Computed properties of Li2ReBr5Cl (P1)

Li2ReBr5Cl was derived from Li2OsCl6 (R-3; itself a constructed crystal) by replacing Os by Re, then replacing 83.3% of the Cl by Br in an ordered pattern.

We optimised the atoms and lattice with plane-wave r2SCAN+rVV10. We then ran the hybrid HSE06 on the result. For comparison we relaxed it with rVV10.

Computing times, on virtual CPUs of a shared AMD EPYC server
Method | k-points | One run
r2SCAN+rVV10 | 5×5×5 | 2.3 min on 2 CPUs
rVV10 | 5×5×5 | 2.5 min on 1 CPU
HSE06 | 3×3×3 | 2.1 min on 1 CPU
One run is the wall time to compute the 9-atom cell from scratch, at fixed geometry with those k-points, plus any analysis of its bands, orbitals and charges, which differs between methods.

Spin-orbit coupling is left out of the properties listed below, though the crystal holds Re. The formation energy's elemental references include the Br2 molecule. Bulk Li2ReBr5Cl was computed with parallel spins. At its relaxed geometry under rVV10, the lower of two antiparallel starts ends about 20 meV per magnetic atom lower, so the moment, gap and stability given are not the ground state's.

data_Li2ReBr5Cl
_symmetry_space_group_name_H-M 'P1'
_symmetry_Int_Tables_number 1
_cell_length_a 6.484
_cell_length_b 6.497
_cell_length_c 7.117
_cell_angle_alpha 89.95
_cell_angle_beta 63.31
_cell_angle_gamma 60.17
loop_
_atom_site_label
_atom_site_fract_x
_atom_site_fract_y
_atom_site_fract_z
Li1 0.3379 0.3273 0.0057
Li2 0.6579 0.679 0.0128
Br1 0.8406 0.3905 0.244
Br2 0.1548 0.6059 0.7588
Cl1 0.5471 0.0735 0.2179
Br3 0.4713 0.9201 0.7598
Br4 0.1486 0.7643 0.2439
Br5 0.8441 0.24 0.7586
Re1 0.9976 0.9994 0.9984

At 0 K, r2SCAN+rVV10 finds no imaginary vibration at the zone centre.

Property | r2SCAN+rVV10 | HSE06 | rVV10
Band gap (eV) | 1.58 | 2.54 | 0.82
Formation energy (eV/atom) | −1.273 | n/a | −1.173
Spin moment per atom (μB) | 0.33 | 0.33 | 0.33
Volume per atom (Å³) | 24.73 | n/a | 24.93

In r2SCAN+rVV10 the valence edge is mainly Br p and Re d; the conduction edge is mainly Re d.